Relaxed surfaces of HfGaGe (Cmcm)

Miller indices refer to the conventional cell with roughly a = 3.8 Å, b = 14.8 Å, c = 3.8 Å. A slab's termination, or an adsorbate's site, needn't be the most stable one. Unless it was free, the lattice is the bulk crystal's, which may come from another functional.

A (010) slab (4 Ga, 4 Ge and 4 Hf atoms), relaxed in RPBE:
12
Lattice="3.8718 0 0 0 3.848 0 0 0 27.8697" pbc="T T F"
Ge 0 2.886 7.531
Hf 1.936 0.962 7.938
Ga 0 0.962 10.221
Ga 1.936 2.886 10.192
Hf 0 2.886 12.535
Ge 1.936 0.962 12.916
Ge 1.936 2.886 14.954
Hf 0 0.962 15.335
Ga 0 2.886 17.648
Ga 1.936 0.962 17.678
Hf 1.936 2.886 19.931
Ge 0 0.962 20.339

A (010) slab with O added as an adsorbate (16 Ga, 16 Ge, 16 Hf and 1 O atoms), relaxed in RPBE with the first 24 atoms held:
49
Lattice="-7.7436 0 0 -3.8718 -7.696 0 0 0 27.8697" pbc="T T F"
Ge -7.744 -4.81 6.281
Ge -3.872 -4.81 6.281
Ge -7.744 -0.962 6.281
Ge -3.872 -0.962 6.281
Hf -9.679 -6.734 6.688
Hf -5.808 -6.734 6.688
Hf -5.808 -2.886 6.688
Hf -1.936 -2.886 6.688
Ga -9.679 -4.81 8.942
Ga -5.808 -4.81 8.942
Ga -5.808 -0.962 8.942
Ga -1.936 -0.962 8.942
Ga -7.744 -6.734 8.971
Ga -3.872 -6.734 8.971
Ga -7.744 -2.886 8.971
Ga -3.872 -2.886 8.971
Hf -7.744 -4.81 11.285
Hf -3.872 -4.81 11.285
Hf -7.744 -0.962 11.285
Hf -3.872 -0.962 11.285
Ge -9.679 -6.734 11.666
Ge -5.808 -6.734 11.666
Ge -5.808 -2.886 11.666
Ge -1.936 -2.886 11.666
Ge -9.674 -4.809 13.695
Ge -5.804 -4.81 13.684
Ge -5.802 -0.963 13.695
Ge -1.933 -0.962 13.684
Hf -7.735 -6.734 14.118
Hf -3.863 -6.734 14.106
Hf -7.742 -2.878 14.102
Hf -3.87 -2.894 14.102
Ga -9.665 -6.734 16.433
Ga -5.798 -6.734 16.423
Ga -7.733 -4.778 16.378
Ga -3.86 -4.819 16.447
Ga -5.802 -2.901 16.436
Ga -1.931 -2.871 16.436
Ga -7.732 -0.953 16.447
Ga -3.861 -0.993 16.378
Ge -7.904 -6.734 18.717
Hf -9.672 -4.694 18.66
Hf -5.8 -1.078 18.66
Hf -5.776 -4.908 18.776
Hf -1.904 -0.864 18.776
Ge -7.726 -2.899 19.177
Ge -3.855 -2.873 19.177
Ge -3.569 -6.734 19.344
O -5.409 -6.734 19.94

A (010) slab with O added as an adsorbate (16 Ga, 16 Ge, 16 Hf and 1 O atoms), relaxed in RPBE with the first 24 atoms held:
49
Lattice="-7.7436 0 0 -3.8718 -7.696 0 0 0 27.8697" pbc="T T F"
Ge -7.744 -4.81 6.281
Ge -3.872 -4.81 6.281
Ge -7.744 -0.962 6.281
Ge -3.872 -0.962 6.281
Hf -9.679 -6.734 6.688
Hf -5.808 -6.734 6.688
Hf -5.808 -2.886 6.688
Hf -1.936 -2.886 6.688
Ga -9.679 -4.81 8.942
Ga -5.808 -4.81 8.942
Ga -5.808 -0.962 8.942
Ga -1.936 -0.962 8.942
Ga -7.744 -6.734 8.971
Ga -3.872 -6.734 8.971
Ga -7.744 -2.886 8.971
Ga -3.872 -2.886 8.971
Hf -7.744 -4.81 11.285
Hf -3.872 -4.81 11.285
Hf -7.744 -0.962 11.285
Hf -3.872 -0.962 11.285
Ge -9.679 -6.734 11.666
Ge -5.808 -6.734 11.666
Ge -5.808 -2.886 11.666
Ge -1.936 -2.886 11.666
Ge -9.679 -4.815 13.69
Ge -5.808 -4.805 13.681
Ge -5.808 -0.967 13.681
Ge -1.936 -0.957 13.69
Hf -7.744 -6.734 14.108
Hf -3.872 -6.734 14.108
Hf -7.754 -2.886 14.131
Hf -3.861 -2.886 14.131
Ga -9.679 -6.758 16.448
Ga -5.808 -6.71 16.448
Ga -7.747 -4.833 16.41
Ga -3.868 -4.833 16.41
Ga -5.808 -2.886 16.438
Ga -1.936 -2.886 16.446
Ga -7.747 -0.939 16.41
Ga -3.868 -0.939 16.41
Hf -9.679 -4.938 18.664
Hf -1.936 -0.834 18.664
Hf -5.808 -4.69 18.826
Hf -5.808 -1.082 18.826
Ge -7.957 -2.886 18.871
Ge -3.658 -2.886 18.871
Ge -7.744 -6.734 19.206
Ge -3.872 -6.734 19.206
O -5.808 -2.887 19.949

A (010) slab with O added as an adsorbate (16 Ga, 16 Ge, 16 Hf and 1 O atoms), relaxed in RPBE with the first 24 atoms held:
49
Lattice="-7.7436 0 0 -3.8718 -7.696 0 0 0 27.8697" pbc="T T F"
Ge -7.744 -4.81 6.281
Ge -3.872 -4.81 6.281
Ge -7.744 -0.962 6.281
Ge -3.872 -0.962 6.281
Hf -9.679 -6.734 6.688
Hf -5.808 -6.734 6.688
Hf -5.808 -2.886 6.688
Hf -1.936 -2.886 6.688
Ga -9.679 -4.81 8.942
Ga -5.808 -4.81 8.942
Ga -5.808 -0.962 8.942
Ga -1.936 -0.962 8.942
Ga -7.744 -6.734 8.971
Ga -3.872 -6.734 8.971
Ga -7.744 -2.886 8.971
Ga -3.872 -2.886 8.971
Hf -7.744 -4.81 11.285
Hf -3.872 -4.81 11.285
Hf -7.744 -0.962 11.285
Hf -3.872 -0.962 11.285
Ge -9.679 -6.734 11.666
Ge -5.808 -6.734 11.666
Ge -5.808 -2.886 11.666
Ge -1.936 -2.886 11.666
Ge -9.679 -4.81 13.667
Ge -5.808 -4.81 13.707
Ge -5.808 -0.962 13.684
Ge -1.936 -0.962 13.684
Hf -7.745 -6.724 14.105
Hf -3.87 -6.724 14.105
Hf -7.745 -2.896 14.105
Hf -3.87 -2.896 14.105
Ga -5.808 -6.776 16.45
Ga -9.679 -6.734 16.44
Ga -7.689 -4.81 16.416
Ga -3.926 -4.81 16.416
Ga -1.936 -2.886 16.44
Ga -5.808 -2.844 16.45
Ga -7.744 -0.962 16.418
Ga -3.872 -0.962 16.418
Hf -5.808 -4.81 18.671
Hf -5.808 -0.953 18.666
Hf -1.936 -0.971 18.666
Ge -7.716 -6.759 19.053
Ge -3.899 -6.759 19.053
Ge -7.716 -2.861 19.053
Ge -3.899 -2.861 19.053
Hf -9.679 -4.81 19.307
O -9.679 -4.81 21.104

A (010) slab (16 Ga, 16 Ge and 16 Hf atoms), relaxed in RPBE with the first 24 atoms held:
48
Lattice="-7.7436 0 0 -3.8718 -7.696 0 0 0 27.8697" pbc="T T F"
Ge -7.744 -4.81 6.281
Ge -3.872 -4.81 6.281
Ge -7.744 -0.962 6.281
Ge -3.872 -0.962 6.281
Hf -9.679 -6.734 6.688
Hf -5.808 -6.734 6.688
Hf -5.808 -2.886 6.688
Hf -1.936 -2.886 6.688
Ga -9.679 -4.81 8.942
Ga -5.808 -4.81 8.942
Ga -5.808 -0.962 8.942
Ga -1.936 -0.962 8.942
Ga -7.744 -6.734 8.971
Ga -3.872 -6.734 8.971
Ga -7.744 -2.886 8.971
Ga -3.872 -2.886 8.971
Hf -7.744 -4.81 11.285
Hf -3.872 -4.81 11.285
Hf -7.744 -0.962 11.285
Hf -3.872 -0.962 11.285
Ge -9.679 -6.734 11.666
Ge -5.808 -6.734 11.666
Ge -5.808 -2.886 11.666
Ge -1.936 -2.886 11.666
Ge -9.68 -4.81 13.697
Ge -5.809 -4.81 13.697
Ge -5.809 -0.962 13.697
Ge -1.937 -0.962 13.697
Hf -7.745 -6.734 14.081
Hf -3.873 -6.734 14.082
Hf -7.745 -2.884 14.084
Hf -3.873 -2.888 14.084
Ga -9.687 -6.734 16.409
Ga -5.82 -6.734 16.407
Ga -7.755 -4.81 16.407
Ga -3.883 -4.812 16.402
Ga -5.818 -2.886 16.41
Ga -1.947 -2.886 16.41
Ga -7.755 -0.96 16.402
Ga -3.883 -0.962 16.407
Hf -9.692 -4.809 18.676
Hf -5.822 -4.81 18.676
Hf -5.82 -0.963 18.676
Hf -1.95 -0.962 18.676
Ge -7.755 -6.734 19.102
Ge -3.883 -6.734 19.08
Ge -7.756 -2.884 19.091
Ge -3.885 -2.888 19.091
